Relaxed structures from a DFT study of Be on Ga's site at the Ga core of the 30° Shockley partial in GaAs (F-43m)

They can include metastable forms and reference structures, such as a clean host or a free molecule. Learned potentials proposed many of the starting structures, and made any amorphous part.

The defect in the dipole's cell (As288BeGa287, charge +1), relaxed in r2SCAN:
576
Lattice="21.4436 -19.6645 0.9696 20.3312 19.6645 -0.8532 0 0 16.0337" pbc="T T T"
As 12.493 9.405 -0.359
Ga 28.727 10.216 -0.282
As 17.195 6.134 -0.182
Ga 26.457 6.942 -0.2
As 19.487 9.396 -0.166
As 26.427 9.39 -0.207
Ga 14.827 10.215 -0.236
Ga 21.803 10.209 -0.158
As 14.851 12.679 -0.214
Ga 24.113 13.478 -0.153
As 21.917 2.851 -0.063
Ga 17.262 3.683 -0.114
Ga 24.219 3.671 -0.088
As 24.153 6.123 -0.145
Ga 19.515 6.943 -0.149
As 21.803 12.663 -0.127
Ga 17.183 13.49 -0.138
As 17.241 15.948 -0.055
As 24.135 15.931 -0.081
Ga 19.575 16.778 -0.027
As 12.971 -0.458 0.143
As 19.738 -0.414 0.075
Ga 15.217 0.413 0.057
Ga 22.043 0.4 0.063
Ga 12.989 -2.919 0.287
Ga 26.879 -2.857 0.254
As 29.295 -6.94 0.404
As 31.642 -3.593 0.399
Ga 10.731 -6.306 0.468
Ga 31.62 -6.076 0.497
As 10.758 -3.897 0.474
As 8.395 -7.014 0.596
Ga 6.099 -2.902 0.716
Ga 33.991 -2.804 0.818
As 6.135 -0.428 0.855
Ga 3.897 0.442 0.96
As 41.201 -0.422 1.097
As 34.108 -0.343 1.142
Ga 38.908 0.415 1.154
As 4.218 2.883 1.198
Ga 6.581 3.684 1.264
As 6.636 6.142 1.368
Ga 34.488 3.759 1.461
As 34.529 6.194 1.517
Be 32.217 0.68 1.596
Ga 8.982 6.925 1.558
Ga 11.327 10.247 1.619
As 11.428 2.807 1.683
As 32.236 2.869 1.655
As 13.689 6.129 1.722
Ga 29.919 6.981 1.681
As 29.898 9.422 1.7
As 9.581 -0.623 1.761
Ga 13.744 3.673 1.8
Ga 27.67 3.692 1.84
As 27.625 6.142 1.797
Ga 16.017 6.946 1.806
As 15.999 9.403 1.782
As 22.96 9.39 1.842
Ga 18.324 10.214 1.835
Ga 25.269 10.203 1.805
As 25.262 12.653 1.832
As 18.435 2.857 1.915
As 25.385 2.853 1.921
Ga 20.746 3.673 1.926
As 20.68 6.124 1.864
Ga 22.99 6.938 1.856
As 18.337 12.671 1.866
Ga 20.658 13.487 1.888
Ga 25.553 0.402 2.036
As 20.706 15.943 1.967
Ga 23.023 16.774 1.952
As 16.283 -0.416 2.116
As 23.246 -0.418 2.067
As 30.314 -0.327 2.063
Ga 11.765 0.394 2.075
Ga 18.581 0.409 2.075
As 18.73 -16.786 2.194
Ga 21.045 -15.954 2.167
As 21.109 -13.499 2.245
As 21.053 -3.683 2.195
Ga 16.413 -2.868 2.218
Ga 23.367 -2.869 2.2
Ga 16.504 -12.666 2.298
Ga 23.431 -12.68 2.258
As 16.505 -10.218 2.328
As 23.456 -10.222 2.288
Ga 18.815 -9.402 2.287
Ga 25.782 -9.408 2.334
As 18.794 -6.95 2.273
As 25.782 -6.946 2.31
Ga 14.158 -6.158 2.349
Ga 21.107 -6.135 2.259
As 14.119 -3.705 2.306
As 28.091 -3.656 2.294
Ga 30.413 -2.782 2.333
Ga 28.111 -6.122 2.381
Ga 9.556 -3.011 2.405
As 30.448 -10.263 2.486
Ga 11.878 -9.44 2.462
As 11.864 -6.999 2.493
As 32.788 -6.939 2.537
Ga 7.234 -6.203 2.613
Ga 35.125 -6.145 2.744
As 7.25 -3.759 2.666
Ga 7.49 0.412 2.742
As 35.169 -3.678 2.816
Ga 37.522 -2.881 2.92
As 2.825 -0.426 2.969
Ga 0.541 0.421 3.025
As 37.684 -0.416 3.119
Ga 35.398 0.457 3.125
As 7.796 2.825 3.257
As 35.611 2.903 3.433
Ga 33.385 6.984 3.545
Ga 10.171 3.583 3.608
Ga 31.072 3.757 3.623
As 10.164 6.069 3.595
As 31.076 6.191 3.671
Ga 12.493 6.927 3.701
As 12.493 9.403 3.65
Ga 28.738 10.222 3.717
As 14.929 2.853 3.847
As 17.19 6.126 3.827
Ga 26.46 6.951 3.805
As 19.489 9.395 3.842
As 26.432 9.4 3.799
Ga 14.823 10.223 3.771
Ga 21.806 10.211 3.85
As 14.84 12.69 3.792
As 21.92 2.853 3.94
As 28.816 2.889 3.859
Ga 17.255 3.672 3.898
Ga 24.218 3.675 3.915
As 24.158 6.126 3.859
Ga 19.511 6.94 3.86
As 21.815 12.667 3.879
Ga 17.174 13.492 3.869
Ga 24.129 13.487 3.854
As 24.179 15.946 3.924
Ga 28.989 0.446 3.971
As 17.224 15.951 3.95
Ga 19.555 16.777 3.98
As 19.775 -0.418 4.069
As 26.708 -0.418 4.073
Ga 15.061 0.409 4.089
Ga 22.069 0.403 4.051
As 22.183 -16.783 4.164
Ga 24.514 -15.953 4.179
Ga 17.592 -15.95 4.214
As 17.582 -3.69 4.218
As 24.549 -3.685 4.227
Ga 19.884 -2.869 4.188
As 12.735 -0.437 4.198
As 17.641 -13.495 4.289
As 24.584 -13.499 4.265
Ga 19.955 -12.677 4.257
Ga 26.916 -12.689 4.331
As 19.969 -10.221 4.288
Ga 15.351 -9.414 4.345
Ga 22.287 -9.406 4.288
As 15.329 -6.966 4.337
As 22.274 -6.951 4.272
Ga 17.634 -6.142 4.278
Ga 24.596 -6.141 4.298
Ga 12.942 -2.885 4.298
Ga 26.871 -2.87 4.26
As 13.049 -10.247 4.432
As 26.949 -10.227 4.352
As 29.294 -6.942 4.415
As 31.639 -3.607 4.415
Ga 29.283 -9.417 4.463
Ga 10.672 -6.142 4.484
Ga 31.623 -6.094 4.51
As 10.638 -3.663 4.497
As 8.386 -6.996 4.601
Ga 6.168 -2.904 4.718
Ga 33.997 -2.878 4.83
As 6.411 -0.44 4.813
Ga 4.084 0.415 4.931
As 41.118 -0.421 5.104
As 34.271 -0.414 5.163
Ga 38.824 0.424 5.16
As 4.248 2.871 5.196
Ga 6.597 3.674 5.258
As 6.646 6.135 5.364
Ga 34.536 3.77 5.48
As 34.533 6.204 5.54
Ga 32.198 0.661 5.642
Ga 8.987 6.924 5.559
Ga 11.328 10.245 5.628
As 11.387 2.784 5.714
As 32.213 3.044 5.675
As 13.678 6.112 5.736
Ga 29.91 6.983 5.692
As 29.896 9.423 5.702
Ga 13.726 3.648 5.817
As 27.616 6.146 5.806
Ga 16.009 6.937 5.813
As 15.996 9.397 5.785
Ga 18.323 10.21 5.841
Ga 25.268 10.198 5.814
As 25.257 12.647 5.846
As 18.441 2.857 5.92
As 25.371 2.855 5.929
Ga 20.751 3.672 5.933
Ga 27.652 3.7 5.86
As 20.682 6.123 5.871
Ga 22.992 6.936 5.863
As 22.96 9.387 5.85
As 18.338 12.668 5.867
Ga 20.66 13.488 5.889
Ga 23.029 16.781 5.943
Ga 18.6 0.408 6.046
Ga 25.507 0.404 6.049
As 20.711 15.945 5.961
As 16.308 -0.422 6.063
As 23.214 -0.422 6.077
As 30.115 -0.416 6.066
As 18.712 -16.784 6.206
Ga 21.033 -15.954 6.176
As 21.047 -3.686 6.208
Ga 16.414 -2.873 6.21
Ga 23.359 -2.873 6.21
As 21.1 -13.499 6.254
Ga 16.509 -12.661 6.312
Ga 23.422 -12.678 6.267
As 16.505 -10.214 6.343
As 23.449 -10.223 6.297
Ga 18.815 -9.402 6.299
Ga 25.776 -9.413 6.345
As 18.791 -6.95 6.286
As 25.773 -6.954 6.32
Ga 14.163 -6.162 6.342
Ga 21.104 -6.138 6.27
As 14.122 -3.71 6.283
As 28.067 -3.677 6.31
Ga 11.629 0.383 6.272
Ga 11.878 -9.446 6.435
As 11.866 -7.005 6.432
Ga 28.101 -6.141 6.395
Ga 30.405 -2.868 6.372
As 30.45 -10.264 6.493
As 32.788 -6.942 6.553
Ga 7.229 -6.216 6.63
Ga 9.524 -3.01 6.622
As 7.226 -3.776 6.711
Ga 35.124 -6.147 6.763
As 35.163 -3.679 6.854
Ga 37.518 -2.882 6.935
As 2.854 -0.416 6.902
Ga 7.35 0.432 6.942
Ga 0.56 0.422 6.97
As 37.668 -0.417 7.16
As 9.517 -0.616 7.253
Ga 35.382 0.459 7.28
As 7.759 2.851 7.285
As 35.6 2.908 7.473
Ga 10.149 3.601 7.631
As 10.155 6.079 7.606
Ga 33.374 7.006 7.568
Ga 31.045 3.778 7.732
As 31.063 6.212 7.689
Ga 12.489 6.929 7.71
As 12.494 9.403 7.659
Ga 28.727 10.214 7.723
As 17.197 6.133 7.834
Ga 26.455 6.942 7.822
As 19.488 9.396 7.85
As 26.426 9.39 7.809
Ga 14.827 10.216 7.778
As 14.851 12.68 7.799
As 14.952 2.851 7.855
As 28.794 2.889 7.868
Ga 17.264 3.682 7.903
Ga 24.215 3.671 7.933
As 24.152 6.122 7.87
Ga 19.517 6.942 7.868
Ga 21.804 10.208 7.858
As 21.803 12.663 7.888
Ga 17.184 13.489 7.873
Ga 24.114 13.477 7.862
As 24.135 15.931 7.933
Ga 28.918 0.448 8.031
As 21.915 2.85 7.953
As 17.244 15.946 7.951
Ga 19.576 16.779 7.982
As 19.736 -0.415 8.085
As 26.653 -0.424 8.072
Ga 15.22 0.412 8.074
Ga 22.04 0.399 8.069
As 22.189 -16.784 8.161
Ga 17.585 -15.951 8.232
Ga 24.52 -15.957 8.175
As 17.566 -3.684 8.229
As 24.537 -3.691 8.236
Ga 19.872 -2.866 8.198
As 12.973 -0.458 8.16
As 17.639 -13.497 8.303
As 24.586 -13.503 8.264
Ga 19.952 -12.679 8.269
Ga 26.921 -12.701 8.333
As 19.969 -10.225 8.298
Ga 22.286 -9.41 8.299
As 15.315 -6.956 8.349
As 22.271 -6.956 8.281
Ga 17.623 -6.137 8.289
Ga 24.59 -6.146 8.308
Ga 12.99 -2.919 8.303
Ga 26.854 -2.873 8.277
As 13.03 -10.213 8.443
As 26.95 -10.236 8.359
Ga 15.341 -9.406 8.357
As 29.291 -6.948 8.428
As 31.645 -3.609 8.447
Ga 29.282 -9.423 8.472
Ga 10.732 -6.307 8.482
Ga 31.621 -6.094 8.525
As 10.759 -3.898 8.49
As 8.395 -7.016 8.606
Ga 6.099 -2.904 8.731
Ga 34.001 -2.81 8.863
As 6.135 -0.429 8.868
Ga 3.895 0.441 8.971
As 41.2 -0.421 9.093
Ga 38.909 0.418 9.148
As 34.138 -0.359 9.249
As 4.218 2.882 9.213
Ga 6.581 3.683 9.28
As 6.636 6.14 9.385
Ga 34.485 3.761 9.517
As 34.528 6.198 9.548
Ga 8.982 6.923 9.575
Ga 11.328 10.244 9.638
As 11.429 2.807 9.7
As 32.188 3.002 9.703
As 13.69 6.128 9.74
Ga 29.899 7.011 9.706
As 29.891 9.444 9.714
As 9.58 -0.623 9.778
Ga 13.745 3.672 9.817
As 27.618 6.141 9.82
Ga 16.018 6.946 9.822
As 16 9.403 9.797
Ga 25.27 10.203 9.823
As 25.262 12.653 9.849
As 18.438 2.857 9.932
As 25.377 2.855 9.945
Ga 20.749 3.671 9.946
Ga 27.666 3.688 9.899
As 20.681 6.124 9.882
Ga 22.993 6.937 9.876
As 22.962 9.389 9.859
Ga 18.325 10.214 9.851
As 18.337 12.671 9.881
Ga 20.658 13.488 9.902
As 30.035 -0.414 10.027
As 20.705 15.944 9.98
Ga 23.022 16.774 9.966
As 16.288 -0.415 10.134
As 23.211 -0.424 10.086
Ga 11.766 0.393 10.092
Ga 18.589 0.409 10.093
Ga 25.5 0.404 10.069
As 18.727 -16.787 10.21
Ga 21.042 -15.956 10.181
As 21.044 -3.687 10.213
Ga 16.415 -2.867 10.235
Ga 23.355 -2.875 10.221
As 21.106 -13.502 10.261
Ga 16.502 -12.662 10.323
Ga 23.427 -12.686 10.274
As 16.504 -10.215 10.347
As 23.449 -10.23 10.305
Ga 18.814 -9.403 10.305
As 18.791 -6.952 10.29
As 25.766 -6.962 10.328
Ga 21.102 -6.139 10.277
As 14.121 -3.702 10.323
As 28.048 -3.688 10.319
Ga 25.774 -9.42 10.351
Ga 14.159 -6.155 10.367
Ga 28.09 -6.146 10.404
Ga 9.556 -3.012 10.421
Ga 30.364 -2.834 10.364
Ga 32.162 0.66 10.4
As 30.449 -10.265 10.504
Ga 11.878 -9.435 10.482
As 11.864 -6.995 10.51
As 32.794 -6.944 10.561
Ga 7.235 -6.206 10.627
As 7.25 -3.761 10.681
Ga 35.134 -6.154 10.763
As 35.19 -3.694 10.842
Ga 7.487 0.411 10.759
Ga 37.545 -2.89 10.936
As 2.824 -0.425 10.979
Ga 0.54 0.422 11.032
As 37.781 -0.434 11.137
Ga 35.504 0.379 11.214
As 7.795 2.824 11.274
As 35.618 2.862 11.459
Ga 10.17 3.582 11.625
As 10.164 6.068 11.612
Ga 33.381 6.997 11.575
Ga 31.082 3.853 11.723
As 31.053 6.265 11.701
Ga 12.493 6.926 11.718
As 12.495 9.401 11.669
Ga 28.735 10.227 11.741
As 17.191 6.127 11.844
Ga 26.462 6.951 11.83
As 26.432 9.401 11.819
Ga 14.826 10.218 11.789
As 14.846 12.682 11.812
As 14.93 2.853 11.865
As 28.844 2.863 11.879
Ga 17.256 3.672 11.915
Ga 24.221 3.672 11.945
As 24.16 6.125 11.88
Ga 19.512 6.94 11.878
As 19.489 9.396 11.859
Ga 21.806 10.211 11.867
As 21.814 12.669 11.896
Ga 17.178 13.487 11.888
Ga 24.128 13.488 11.871
As 24.176 15.947 11.941
As 21.921 2.853 11.964
As 17.233 15.943 11.972
Ga 19.561 16.774 11.999
As 19.776 -0.416 12.095
As 26.637 -0.424 12.103
Ga 15.063 0.409 12.106
Ga 22.071 0.404 12.087
Ga 28.917 0.386 12.055
As 22.183 -16.783 12.178
Ga 17.58 -15.956 12.233
Ga 24.513 -15.954 12.194
As 17.582 -3.688 12.237
As 24.532 -3.694 12.247
Ga 19.884 -2.868 12.209
As 12.737 -0.436 12.215
As 17.642 -13.5 12.307
As 24.584 -13.499 12.282
Ga 19.954 -12.68 12.275
Ga 26.917 -12.688 12.348
As 19.967 -10.224 12.306
Ga 22.284 -9.41 12.306
As 22.267 -6.956 12.29
Ga 17.635 -6.139 12.297
Ga 24.587 -6.147 12.317
Ga 12.943 -2.884 12.315
Ga 26.848 -2.871 12.288
As 26.95 -10.227 12.369
Ga 15.353 -9.407 12.364
As 15.331 -6.96 12.355
As 29.298 -6.939 12.431
As 31.659 -3.588 12.428
As 13.053 -10.235 12.451
Ga 29.284 -9.414 12.48
Ga 10.672 -6.139 12.501
Ga 31.627 -6.074 12.523
As 10.638 -3.661 12.514
As 8.385 -6.992 12.621
Ga 6.167 -2.906 12.734
As 6.406 -0.441 12.83
Ga 34.041 -2.849 12.851
Ga 4.078 0.415 12.949
Ga 32.264 0.651 12.893
As 41.153 -0.425 13.127
As 34.393 -0.432 13.242
Ga 38.872 0.42 13.189
As 4.245 2.871 13.213
Ga 6.595 3.674 13.274
As 6.646 6.136 13.382
Ga 34.517 3.759 13.487
As 34.54 6.198 13.552
Ga 8.986 6.925 13.576
Ga 11.327 10.251 13.643
As 11.387 2.783 13.731
As 32.237 2.978 13.663
Ga 29.905 7.003 13.734
As 29.893 9.439 13.734
Ga 13.725 3.648 13.834
As 13.678 6.111 13.753
As 27.621 6.138 13.827
Ga 16.009 6.936 13.831
As 15.996 9.396 13.805
Ga 25.267 10.2 13.833
As 18.441 2.858 13.939
Ga 27.678 3.684 13.867
As 20.682 6.124 13.889
Ga 22.993 6.937 13.881
As 22.959 9.388 13.868
Ga 18.323 10.21 13.86
As 25.256 12.648 13.864
As 18.339 12.667 13.889
Ga 20.66 13.487 13.908
As 30.264 -0.345 14.016
As 25.386 2.855 13.955
Ga 20.75 3.673 13.953
As 20.711 15.944 13.983
Ga 23.028 16.781 13.963
As 16.308 -0.42 14.082
As 23.225 -0.419 14.119
Ga 18.6 0.409 14.069
Ga 25.523 0.404 14.106
As 18.719 -16.783 14.22
Ga 21.035 -15.952 14.192
As 21.049 -3.683 14.228
Ga 16.415 -2.872 14.229
Ga 23.36 -2.87 14.234
As 21.104 -13.498 14.271
Ga 16.51 -12.659 14.326
Ga 23.424 -12.676 14.284
As 23.452 -10.22 14.313
Ga 18.817 -9.4 14.316
As 18.793 -6.948 14.305
As 25.778 -6.949 14.335
Ga 21.105 -6.136 14.289
As 14.122 -3.708 14.301
As 28.081 -3.662 14.317
Ga 30.404 -2.786 14.349
Ga 11.628 0.383 14.288
As 16.508 -10.211 14.36
Ga 25.779 -9.408 14.361
Ga 14.164 -6.159 14.36
Ga 28.105 -6.125 14.406
As 30.451 -10.262 14.509
Ga 11.877 -9.439 14.454
As 11.866 -7 14.45
As 32.789 -6.936 14.566
Ga 9.523 -3.01 14.639
Ga 7.228 -6.216 14.651
As 7.225 -3.776 14.729
Ga 35.129 -6.151 14.782
As 35.178 -3.692 14.872
As 2.857 -0.417 14.927
Ga 37.529 -2.883 14.955
Ga 0.565 0.422 15.002
Ga 7.347 0.432 14.959
As 37.729 -0.424 15.187
As 9.515 -0.616 15.269
Ga 35.453 0.441 15.285
As 7.757 2.851 15.302
As 35.618 2.9 15.471
Ga 10.148 3.601 15.647
As 10.155 6.08 15.623
Ga 33.377 7.008 15.571
Ga 31.107 3.734 15.714
As 31.082 6.181 15.7
Ga 12.489 6.931 15.726
As 14.95 2.851 15.872
As 28.837 2.883 15.877
Ga 29.085 0.442 16.038
As 26.768 -0.405 16.098
As 22.189 -16.783 16.18
Ga 24.52 -15.956 16.193
Ga 17.59 -15.949 16.245
As 17.567 -3.683 16.247
Ga 19.873 -2.865 16.217
As 17.646 -13.495 16.316
As 24.587 -13.5 16.282
Ga 19.957 -12.675 16.285
Ga 26.922 -12.697 16.35
As 19.974 -10.221 16.315
Ga 22.291 -9.404 16.316
As 22.28 -6.949 16.298
Ga 17.624 -6.136 16.306
Ga 24.601 -6.135 16.324
As 24.557 -3.679 16.253
As 26.952 -10.232 16.375
Ga 15.342 -9.405 16.372
As 15.317 -6.955 16.366
As 13.032 -10.212 16.457
Ga 29.284 -9.416 16.487
